Relaxed structures from a DFT study of interstitial O in a stack of orthorhombic Hf0.5Zr0.5O2 between TiN(111) electrodes with 5.6 more O per nm²

They can include metastable forms and reference structures, such as a clean host or a free molecule. Learned potentials proposed many of the starting structures, and made any amorphous part.

A periodic cell (Hf36N60O163Ti80Zr36), relaxed in r2SCAN:
375
Lattice="15.1531 0 0 0 10.5307 0 -0.4786 1.3889 25.1728" pbc="T T T"
Ti 1.69 2.497 0.004
Ti 7.707 2.525 0.011
Ti 4.663 2.608 0.019
Ti 9.194 5.109 0.018
Ti 6.134 5.189 0.002
Ti 12.286 5.257 -0.002
Ti 1.686 7.8 0.011
Ti 10.719 7.828 0.008
Ti 3.156 10.364 0.017
Ti 9.186 10.369 0.027
Ti 3.209 5.121 0.066
N 13.762 0.848 1.036
N 12.238 3.462 0.979
N 1.646 0.771 1.107
N 4.678 0.785 1.085
N 7.695 0.79 1.114
N 10.713 0.791 1.086
N 0.158 3.444 1.051
N 6.157 3.462 1.14
N 1.614 6.047 1.068
N 10.745 6.035 1.063
N 4.681 6.066 1.142
N 7.711 6.069 1.082
N 13.767 6.099 1.102
N 0.119 8.711 1.052
N 3.164 8.684 1.148
N 6.198 8.721 1.082
N 9.219 8.658 1.142
N 12.26 8.731 1.066
N 3.199 3.422 1.181
N 9.184 3.391 1.154
Ti 12.267 1.7 2.239
Ti 1.618 4.32 2.246
Ti 13.777 4.327 2.225
Ti 13.763 9.615 2.246
Ti 3.152 1.635 2.26
Ti 0.1 1.67 2.266
Ti 6.189 1.669 2.283
Ti 9.225 1.667 2.3
Ti 7.703 4.311 2.294
Ti 10.718 4.291 2.259
Ti 9.237 6.948 2.296
Ti 0.091 6.952 2.281
Ti 3.145 6.968 2.268
Ti 6.223 6.978 2.25
Ti 12.263 6.964 2.278
Ti 1.646 9.566 2.27
Ti 4.675 9.555 2.307
Ti 7.706 9.567 2.298
Ti 10.725 9.572 2.274
Ti 4.685 4.299 2.511
N 2.959 5.294 3.423
N 6.368 5.324 3.449
N 4.666 2.323 3.475
N 1.628 2.545 3.525
N 10.742 2.555 3.522
N 13.759 2.57 3.493
N 0.102 5.196 3.514
N 9.236 5.175 3.544
N 12.255 5.196 3.498
N 1.618 7.833 3.519
N 10.75 7.823 3.534
N 13.763 7.837 3.509
N 3.151 10.426 3.544
N 9.217 10.443 3.548
N 0.119 10.458 3.513
N 12.253 10.473 3.497
N 7.687 2.543 3.595
N 4.686 7.833 3.56
N 7.729 7.829 3.552
N 6.196 10.42 3.557
O 4.658 4.323 4.497
Ti 12.262 3.452 4.734
Ti 1.646 6.072 4.749
Ti 12.279 8.715 4.741
Ti 7.683 0.741 4.819
Ti 1.628 0.784 4.771
Ti 4.685 0.794 4.793
Ti 10.737 0.807 4.781
Ti 13.761 0.795 4.764
Ti 3.039 3.342 4.752
Ti 0.097 3.441 4.763
Ti 9.233 3.444 4.806
Ti 7.691 6.052 4.776
Ti 10.743 6.064 4.786
Ti 13.762 6.062 4.781
Ti 4.707 6.214 4.752
Ti 0.107 8.707 4.765
Ti 3.142 8.69 4.795
Ti 6.235 8.667 4.838
Ti 9.24 8.708 4.792
Ti 6.247 3.321 4.887
N 3.14 1.673 5.936
N 12.26 1.706 5.94
N 1.648 4.32 5.939
N 10.754 4.336 5.921
N 3.165 6.938 5.933
N 12.267 6.966 5.944
N 10.748 9.61 5.931
N 0.129 1.683 5.965
N 9.243 1.659 5.981
N 13.747 4.326 5.963
N 6.206 6.915 6.008
N 9.243 6.926 5.986
N 0.14 6.951 5.975
N 4.668 9.532 6.02
N 7.731 9.521 6.032
N 1.621 9.578 5.954
N 13.754 9.593 5.953
N 6.176 1.619 6.06
N 7.716 4.256 6.059
N 4.796 4.184 6.701
Ti 10.78 2.623 7.038
Ti 13.764 2.58 7.045
Ti 0.149 5.183 7.049
Ti 12.195 5.206 7.027
Ti 1.71 7.828 7.039
Ti 10.799 7.887 7.038
Ti 13.757 7.859 7.05
Ti 12.212 10.473 7.024
Ti 1.679 2.571 7.06
Ti 3.129 5.236 7.113
Ti 6.277 5.214 7.142
Ti 9.276 5.175 7.096
Ti 4.646 7.748 7.127
Ti 7.734 7.752 7.107
Ti 6.201 10.375 7.121
Ti 0.122 10.465 7.05
Ti 3.111 10.488 7.061
Ti 9.244 10.455 7.096
Ti 4.575 2.395 7.201
Ti 7.74 2.409 7.151
O 1.599 0.833 8.33
O 10.756 0.87 8.263
O 12.301 3.502 8.322
O 1.603 6.127 8.324
O 10.754 6.155 8.278
O 3.15 8.758 8.289
O 12.298 8.781 8.312
O 3.011 3.451 8.371
O 13.954 0.808 8.517
O 9.393 3.273 8.541
O -0.039 3.431 8.519
O 13.976 6.07 8.529
O 9.359 8.533 8.506
O -0.047 8.701 8.538
O 4.557 0.63 8.57
O 7.577 0.598 8.553
O 7.567 5.883 8.563
O 4.469 5.996 8.641
O 6.388 8.519 8.556
O 6.517 3.177 8.658
Hf 0.488 1.788 9.792
Hf 13.466 4.417 9.774
Hf 0.47 7.042 9.795
Hf 13.473 9.675 9.77
Hf 5.914 1.543 9.94
Hf 8.037 4.142 9.912
Hf 5.861 6.814 9.934
Hf 8.032 9.441 9.871
Hf 10.62 1.938 10.001
Hf 3.314 4.575 10.045
Hf 10.592 7.186 10.031
Hf 3.327 9.836 10.031
O 12.09 5.785 10.611
O 12.097 11.074 10.626
O 1.833 3.171 10.703
O 9.271 5.728 10.736
O 1.852 8.438 10.657
O 4.61 3.122 10.788
O 12.022 3.249 10.848
O 4.624 8.405 10.806
O 12.031 8.516 10.82
O 9.321 11.057 10.767
O 1.934 0.629 10.864
O 6.672 5.187 10.926
O 1.918 5.893 10.872
O 7.23 7.832 10.97
O 6.729 10.47 10.978
O 7.194 2.587 11.06
O 14.509 3.189 11.134
O 14.592 11.075 11.125
O 14.578 5.82 11.156
O 14.515 8.445 11.152
O 9.456 8.619 11.191
O 4.462 0.654 11.289
O 9.489 3.27 11.27
O 4.456 5.931 11.332
Zr 13.055 1.907 12.138
Zr 3.086 2.103 12.107
Zr 10.869 4.685 12.088
Zr 3.086 7.373 12.107
Zr 10.87 10.001 12.062
Zr 0.909 4.548 12.185
Zr 13.054 7.195 12.157
Zr 0.919 9.816 12.167
O 10.682 6.803 12.276
Zr 5.493 4.307 12.439
Zr 8.471 6.996 12.426
Zr 8.468 1.665 12.451
Zr 5.467 9.608 12.468
O 11.84 3.187 13.398
O 12.418 5.623 13.368
O 2.138 5.843 13.442
O 7.1 5.756 13.436
O 11.919 8.53 13.416
O 12.316 10.97 13.412
O 2.121 11.103 13.448
O 1.665 3.061 13.458
O 6.884 3.116 13.522
O 1.654 8.329 13.45
O 6.902 8.38 13.458
O 7.037 11.011 13.48
O 4.33 2.647 13.71
O 4.339 7.925 13.713
O 9.62 10.522 13.674
O 9.675 5.191 13.767
O 14.211 2.431 13.877
O -0.179 5.054 13.941
O 14.211 7.687 13.884
O -0.222 10.347 13.885
O 9.239 2.566 14.097
O 4.732 5.221 14.111
O 9.221 7.858 14.123
O 4.695 10.504 14.132
Hf 10.931 1.586 14.613
Hf 10.949 6.86 14.561
Hf 0.729 1.558 14.709
Hf 3.043 4.231 14.666
Hf 8.121 4.241 14.746
Hf 13.268 4.172 14.662
Hf 0.734 6.821 14.707
Hf 5.858 6.876 14.733
Hf 3.022 9.492 14.678
Hf 8.105 9.521 14.74
Hf 13.267 9.481 14.683
Hf 5.835 1.629 14.765
O 12.21 5.598 15.843
O 11.87 2.952 15.897
O 11.858 8.222 15.894
O 12.208 10.852 15.918
O 1.759 2.944 15.969
O 6.801 2.986 16.042
O 2.112 5.58 15.974
O 7.144 5.618 15.985
O 1.763 8.206 15.972
O 6.806 8.255 16.006
O 2.093 10.844 15.986
O 7.14 10.889 16.002
O 9.842 6.339 16.326
O 9.832 1.059 16.366
O 4.132 3.694 16.409
O 14.26 8.947 16.435
O 4.127 8.966 16.416
O -0.29 1.027 16.45
O 4.79 1.115 16.533
O 9.162 3.722 16.481
O 14.24 3.676 16.451
O -0.271 6.302 16.455
O 4.799 6.383 16.5
O 9.153 9.015 16.487
Zr 10.849 4.591 17.149
Zr 13.208 1.923 17.212
Zr 8.236 7.198 17.247
Zr 13.219 7.207 17.176
Zr 10.829 9.843 17.211
Zr 8.212 1.938 17.26
Zr 3.12 1.952 17.291
Zr 0.739 4.56 17.259
Zr 5.759 4.582 17.282
Zr 3.136 7.211 17.277
Zr 0.734 9.831 17.294
Zr 5.758 9.842 17.276
O 12.204 5.851 18.405
O 11.835 3.215 18.452
O 7.144 5.905 18.536
O 11.861 8.48 18.457
O 12.193 11.122 18.516
O 7.147 11.155 18.541
O 1.764 3.259 18.577
O 6.821 3.277 18.599
O 2.091 5.882 18.564
O 1.782 8.523 18.581
O 6.807 8.531 18.594
O 2.077 11.162 18.583
O 9.79 5.2 18.85
O 14.261 2.529 18.926
O 14.26 7.837 18.921
O 9.798 10.45 18.945
O 9.206 2.548 18.985
O 4.157 2.59 19.022
O -0.308 5.19 18.969
O 4.721 5.205 18.998
O 9.225 7.83 18.956
O 4.171 7.851 19.01
O -0.302 10.445 19.022
O 4.729 10.469 19.003
Hf 13.167 4.265 19.687
Hf 10.903 6.899 19.707
Hf 0.705 1.669 19.82
Hf 5.822 1.67 19.777
Hf 10.854 1.653 19.761
Hf 3.094 4.296 19.841
Hf 8.226 4.312 19.793
Hf 0.7 6.921 19.767
Hf 5.825 6.932 19.786
Hf 3.131 9.548 19.84
Hf 8.187 9.54 19.803
Hf 13.171 9.52 19.751
O 12.175 5.595 20.919
O 11.845 2.973 21.024
O 11.818 8.245 21.016
O 7.105 5.57 21.082
O 7.115 10.846 21.075
O 12.197 10.92 21.119
O 1.701 2.977 21.167
O 6.764 2.975 21.198
O 2.072 5.621 21.159
O 9.7 6.224 21.247
O 1.684 8.248 21.174
O 6.805 8.208 21.214
O 2.121 10.872 21.167
O 14.215 3.628 21.325
O 9.234 3.606 21.433
O -0.345 6.338 21.402
O 4.726 6.285 21.413
O 14.16 8.956 21.41
O 9.729 11.503 21.375
O 4.753 11.555 21.421
O 4.122 3.641 21.541
O 4.13 8.872 21.543
O 9.224 8.863 21.463
O -0.316 11.539 21.508
Zr 8.2 1.915 22.232
Zr 0.599 9.791 22.249
Zr 10.818 9.808 22.216
Zr 3.153 1.924 22.267
Zr 13.27 2.058 22.329
Zr 10.845 4.668 22.277
Zr 3.127 7.103 22.314
Zr 8.237 7.064 22.289
Zr 0.466 4.684 22.353
Zr 5.69 4.677 22.389
Zr 5.693 9.907 22.373
Zr 13.258 7.236 22.497
O 11.691 6.249 23.296
O 14.049 5.458 23.588
O 11.819 3.188 23.712
O 9.518 5.336 23.744
O 11.823 8.763 23.716
O -0.316 2.998 23.797
O 4.197 5.711 23.848
O 6.989 5.827 23.759
O -0.281 8.389 23.796
O 4.194 10.968 23.837
O 7.166 11.018 23.761
O 5.701 3.209 23.913
O 1.443 5.706 23.896
O 5.7 8.487 23.919
O 1.2 10.913 23.905
O 10.205 10.901 23.939
O 13.29 11.149 23.867
O 8.642 2.864 23.98
O 2.714 2.982 23.97
O 8.711 8.2 23.963
O 2.704 8.277 23.961
Ti 10.14 3.925 25.147
Ti 13.373 3.995 25.061
Ti -0.392 6.628 25.074
Ti 13.288 9.219 25.09
Ti 5.699 11.844 25.138
Ti -0.318 11.893 25.124
Ti 11.754 11.873 25.135
Ti 7.262 9.217 25.151
Ti 4.167 9.274 25.156
